Relaxed structures: Fdd2 Sr3As4(110) on Fd-3m Si(100)

2 cells of Sr3As4(110) on 9 of Si(100), with [001] along [011]; the film is strained by −1.0% and −3.7% in the plane and +1.8% along its normal. The learned potential PET-MAD placed the film on the substrate, for up to three pairs of terminations. DFT then relaxed up to 6 Å on each side of the interface, with the rest of the substrate held and the rest of the film rigid, and the same atoms of each slab alone.

The interface (64 As, 18 H, 153 Si and 48 Sr atoms), relaxed in r2SCAN+rVV10:
283
Lattice="11.5209 0 0 0 11.5209 0 0 0 60.48" pbc="T T F"
H 1.923 1.66 6.632
H 5.763 1.66 6.632
H 9.603 1.66 6.632
H 1.923 5.5 6.632
H 5.763 5.5 6.632
H 9.603 5.5 6.632
H 1.923 9.34 6.632
H 5.763 9.34 6.632
H 9.603 9.34 6.632
H 1.915 3.691 7.782
H 5.755 3.691 7.782
H 9.595 3.691 7.782
H 1.915 7.531 7.782
H 5.755 7.531 7.782
H 9.595 7.531 7.782
H 1.915 11.371 7.782
H 5.755 11.371 7.782
H 9.595 11.371 7.782
Si 1.92 2.223 8.006
Si 5.76 2.223 8.006
Si 9.6 2.223 8.006
Si 1.92 6.063 8.006
Si 5.76 6.063 8.006
Si 9.6 6.063 8.006
Si 1.92 9.904 8.006
Si 5.76 9.904 8.006
Si 9.6 9.904 8.006
Si 3.839 1.896 9.297
Si 7.679 1.896 9.297
Si 11.52 1.896 9.297
Si 3.839 5.736 9.297
Si 7.679 5.736 9.297
Si 11.52 5.736 9.297
Si 3.839 9.576 9.297
Si 7.679 9.576 9.297
Si 11.52 9.576 9.297
Si 0 3.818 10.653
Si 3.841 3.818 10.653
Si 7.681 3.818 10.653
Si 0 7.658 10.653
Si 3.841 7.658 10.653
Si 7.681 7.658 10.653
Si 0 11.498 10.653
Si 3.841 11.498 10.653
Si 7.681 11.498 10.653
Si 1.92 0.002 12.009
Si 5.76 0.002 12.009
Si 9.6 0.002 12.009
Si 1.92 3.842 12.009
Si 5.76 3.842 12.009
Si 9.6 3.842 12.009
Si 1.92 7.683 12.009
Si 5.76 7.683 12.009
Si 9.6 7.683 12.009
Si 1.92 1.92 13.364
Si 5.76 1.92 13.364
Si 9.601 1.92 13.364
Si 1.92 5.76 13.364
Si 5.76 5.76 13.364
Si 9.601 5.76 13.364
Si 1.92 9.601 13.364
Si 5.76 9.601 13.364
Si 9.601 9.601 13.364
Si 0 1.92 14.722
Si 3.84 1.92 14.722
Si 7.681 1.92 14.722
Si 0 5.76 14.722
Si 3.84 5.76 14.722
Si 7.681 5.76 14.722
Si 0 9.601 14.722
Si 3.84 9.601 14.722
Si 7.681 9.601 14.722
Si 0 0 16.079
Si 3.84 0 16.079
Si 7.681 0 16.079
Si 0 3.84 16.079
Si 3.84 3.84 16.079
Si 7.681 3.84 16.079
Si 0 7.681 16.079
Si 3.84 7.681 16.079
Si 7.681 7.681 16.079
Si 1.92 0 17.437
Si 5.76 0 17.437
Si 9.601 0 17.437
Si 1.92 3.84 17.437
Si 5.76 3.84 17.437
Si 9.601 3.84 17.437
Si 1.92 7.681 17.437
Si 5.76 7.681 17.437
Si 9.601 7.681 17.437
Si 1.92 1.92 18.795
Si 5.76 1.92 18.795
Si 9.601 1.92 18.795
Si 1.92 5.76 18.795
Si 5.76 5.76 18.795
Si 9.601 5.76 18.795
Si 1.92 9.601 18.795
Si 5.76 9.601 18.795
Si 9.601 9.601 18.795
Si 0 1.92 20.153
Si 3.84 1.92 20.153
Si 7.681 1.92 20.153
Si 0 5.76 20.153
Si 3.84 5.76 20.153
Si 7.681 5.76 20.153
Si 0 9.601 20.153
Si 3.84 9.601 20.153
Si 7.681 9.601 20.153
Si 0 0 21.51
Si 3.84 0 21.51
Si 7.681 0 21.51
Si 0 3.84 21.51
Si 3.84 3.84 21.51
Si 7.681 3.84 21.51
Si 0 7.681 21.51
Si 3.84 7.681 21.51
Si 7.681 7.681 21.51
Si 1.92 0 22.868
Si 5.76 0 22.868
Si 9.601 0 22.868
Si 1.92 3.84 22.868
Si 5.76 3.84 22.868
Si 9.601 3.84 22.868
Si 1.92 7.681 22.868
Si 5.76 7.681 22.868
Si 9.601 7.681 22.868
Si 1.92 1.92 24.226
Si 5.76 1.92 24.226
Si 9.601 1.92 24.226
Si 1.92 5.76 24.226
Si 5.76 5.76 24.226
Si 9.601 5.76 24.226
Si 1.92 9.601 24.226
Si 5.76 9.601 24.226
Si 9.601 9.601 24.226
Si 3.832 1.928 25.521
Si 3.834 5.771 25.53
Si 3.819 9.616 25.53
Si 7.68 1.888 25.583
Si 7.672 5.781 25.583
Si 7.679 9.598 25.559
Si 0.022 1.919 25.659
Si 0.018 5.742 25.665
Si 0.033 9.591 25.667
Si 3.783 0.024 26.837
Si 3.818 3.842 26.834
Si 3.801 7.696 26.831
Si 7.691 3.829 26.891
Si 7.649 7.716 26.941
Si 7.657 11.479 26.948
Si 0.06 0.004 27.07
Si 0.069 3.821 27.101
Si 0.08 7.657 27.074
Si 5.727 3.834 28.159
Si 5.655 7.843 28.206
Si 5.656 11.416 28.194
Si 9.54 3.755 28.332
Si 9.568 7.746 28.315
Si 9.575 11.399 28.34
Si 2.11 3.881 28.442
Si 2.091 7.664 28.433
Si 2.054 11.511 28.431
Si 5.412 5.831 29.34
Si 5.31 1.858 29.398
Si 9.334 5.762 29.543
Si 9.259 1.777 29.624
Si 2.75 1.943 29.689
Si 2.817 5.771 29.748
Si 2.637 9.606 29.703
Si 5.064 9.655 29.654
Si 9.376 9.574 29.768
As 11.423 6.069 30.801
As 7.277 1.312 30.936
As 7.314 5.829 30.858
Sr 0.327 9.059 31.733
Sr 5.046 3.791 31.758
Sr 10.53 3.349 31.852
Sr 7.014 8.773 31.859
As 2.228 2.277 32.059
As 0.425 0.606 32.545
Sr 3.616 10.841 32.637
As 7.657 2.663 32.931
As 10.356 6.563 32.939
As 4.715 6.649 32.989
Sr 1.847 5.705 33.464
Sr 8.997 0.023 33.734
Sr 7.617 5.664 33.91
As 2.082 8.823 34.438
As 6.208 10.552 34.485
As 0.524 10.703 34.575
As 10.517 4.743 34.712
As 4.672 4.93 34.743
As 7.907 8.792 34.787
Sr 6.228 2.047 35.62
Sr 0.632 2.134 35.582
Sr 4.923 8.037 35.713
Sr 10.764 7.964 35.69
As 0.641 5.216 36.452
As 6.27 5.129 36.606
As 3.438 1.419 36.69
As 9.198 1.419 36.69
Sr 1.994 10.241 37.522
Sr 7.755 10.241 37.522
Sr 3.455 4.441 37.603
Sr 9.216 4.441 37.603
As 1.831 1.819 38.52
As 7.592 1.819 38.52
As 3.261 7.508 38.475
As 9.021 7.508 38.475
As 4.861 9.357 38.523
As 10.621 9.357 38.523
Sr 4.75 0.981 39.505
Sr 10.511 0.981 39.505
Sr 0.431 6.742 39.505
Sr 6.191 6.742 39.505
As 1.835 0.143 40.481
As 7.595 0.143 40.481
As 4.863 4.12 40.478
As 10.623 4.12 40.478
As 3.271 5.974 40.532
As 9.032 5.974 40.532
Sr 3.461 9.041 41.401
Sr 9.222 9.041 41.401
Sr 1.991 3.241 41.485
Sr 7.752 3.241 41.485
As 3.432 0.539 42.324
As 9.193 0.539 42.324
As 0.558 8.232 42.509
As 6.318 8.232 42.509
Sr 4.875 5.534 43.341
Sr 10.635 5.534 43.341
Sr 0.575 11.255 43.422
Sr 6.336 11.255 43.422
As 0.38 2.8 44.294
As 6.141 2.8 44.294
As 1.981 4.649 44.342
As 7.741 4.649 44.342
As 4.711 8.632 44.339
As 10.472 8.632 44.339
Sr 3.311 2.035 45.324
Sr 9.071 2.035 45.324
Sr 1.87 7.794 45.324
Sr 7.631 7.794 45.324
As 4.715 6.957 46.3
As 10.476 6.957 46.3
As 1.982 10.934 46.297
As 7.743 10.934 46.297
As 0.391 1.266 46.351
As 6.152 1.266 46.351
Sr 0.581 4.333 47.22
Sr 6.341 4.333 47.22
Sr 4.872 10.054 47.304
Sr 10.632 10.054 47.304
As 0.552 7.353 48.143
As 6.312 7.353 48.143
As 3.438 3.524 48.327
As 9.198 3.524 48.327
Sr 1.994 0.862 49.15
Sr 7.754 0.862 49.15
Sr 3.457 6.541 49.242
Sr 9.217 6.541 49.242
As 1.796 3.936 50.126
As 7.557 3.936 50.126
As 3.263 9.627 50.152
As 9.023 9.627 50.152
As 4.924 11.448 50.247
As 10.684 11.448 50.247
Sr 0.441 8.72 50.955
Sr 6.202 8.72 50.955
Sr 4.685 3.159 51.143
Sr 10.445 3.159 51.143
As 1.676 2.281 52.116
As 7.436 2.281 52.116
As 4.808 6.276 52.164
As 10.569 6.276 52.164
As 3.357 8.253 52.333
As 9.118 8.253 52.333
Sr 3.437 11.367 52.889
Sr 9.197 11.367 52.889
Sr 1.985 5.329 53.057
Sr 7.745 5.329 53.057
As 3.275 2.682 53.89
As 9.035 2.682 53.89

The strained slab of Fdd2 Sr3As4(110) alone (64 As and 48 Sr atoms), relaxed in r2SCAN+rVV10:
112
Lattice="11.5209 0 0 0 11.5209 0 0 0 36" pbc="T T F"
As 0.377 6.109 6.527
As 6.137 6.11 6.527
Sr 4.831 3.46 7.348
Sr 10.592 3.459 7.348
Sr 0.528 8.927 7.509
Sr 6.288 8.928 7.508
As 0.448 0.535 8.076
As 6.208 0.536 8.077
As 1.883 2.518 8.222
As 7.643 2.519 8.222
As 4.512 6.493 8.261
As 10.273 6.492 8.261
Sr 1.754 5.625 9.293
Sr 7.514 5.626 9.293
Sr 3.277 0.069 9.436
Sr 9.037 0.07 9.436
As 2.012 8.861 10.147
As 7.772 8.861 10.146
As 4.653 4.877 10.297
As 10.413 4.876 10.296
As 0.347 10.677 10.251
As 6.108 10.677 10.251
Sr 0.539 2.259 11.15
Sr 6.3 2.259 11.15
Sr 4.853 7.903 11.257
Sr 10.614 7.903 11.257
As 0.53 5.22 12.154
As 6.29 5.221 12.154
As 3.401 1.432 12.266
As 9.161 1.432 12.266
Sr 1.957 10.255 13.098
Sr 7.718 10.255 13.098
Sr 3.418 4.455 13.179
Sr 9.179 4.455 13.179
As 1.794 1.833 14.096
As 7.554 1.833 14.096
As 3.224 7.522 14.051
As 8.984 7.522 14.051
As 4.824 9.37 14.099
As 10.584 9.37 14.099
Sr 4.713 0.995 15.081
Sr 10.474 0.995 15.081
Sr 0.394 6.756 15.081
Sr 6.154 6.756 15.081
As 1.798 0.157 16.057
As 7.558 0.157 16.057
As 4.825 4.134 16.054
As 10.586 4.134 16.054
As 3.234 5.987 16.108
As 8.995 5.987 16.108
Sr 3.424 9.055 16.977
Sr 9.184 9.055 16.977
Sr 1.954 3.255 17.061
Sr 7.715 3.255 17.061
As 3.395 0.553 17.9
As 9.155 0.553 17.9
As 0.52 8.246 18.084
As 6.281 8.246 18.084
Sr 4.838 5.547 18.917
Sr 10.598 5.547 18.917
Sr 0.538 11.268 18.998
Sr 6.299 11.268 18.998
As 0.343 2.814 19.87
As 6.104 2.814 19.87
As 1.944 4.663 19.918
As 7.704 4.663 19.918
As 4.674 8.646 19.915
As 10.435 8.646 19.915
Sr 3.274 2.048 20.9
Sr 9.034 2.048 20.9
Sr 1.833 7.808 20.9
Sr 7.594 7.808 20.9
As 0.354 1.28 21.927
As 6.114 1.28 21.927
As 4.678 6.97 21.875
As 10.438 6.97 21.875
As 1.945 10.947 21.873
As 7.706 10.947 21.873
Sr 0.544 4.347 22.796
Sr 6.304 4.347 22.796
Sr 4.835 10.068 22.88
Sr 10.595 10.068 22.88
As 0.515 7.366 23.719
As 6.275 7.366 23.719
As 3.401 3.538 23.903
As 9.161 3.538 23.903
Sr 1.957 0.876 24.726
Sr 7.717 0.876 24.726
Sr 3.42 6.554 24.818
Sr 9.18 6.554 24.818
As 1.759 3.95 25.702
As 7.52 3.95 25.702
As 3.225 9.641 25.729
As 8.986 9.641 25.729
As 4.886 11.462 25.823
As 10.647 11.462 25.823
Sr 0.404 8.734 26.531
Sr 6.165 8.734 26.531
Sr 4.647 3.172 26.719
Sr 10.408 3.172 26.719
As 1.639 2.295 27.692
As 7.399 2.295 27.692
As 4.771 6.289 27.74
As 10.531 6.289 27.74
As 3.32 8.267 27.909
As 9.081 8.267 27.909
Sr 3.4 11.381 28.465
Sr 9.16 11.381 28.465
Sr 1.948 5.343 28.633
Sr 7.708 5.343 28.633
As 3.238 2.696 29.466
As 8.998 2.696 29.466
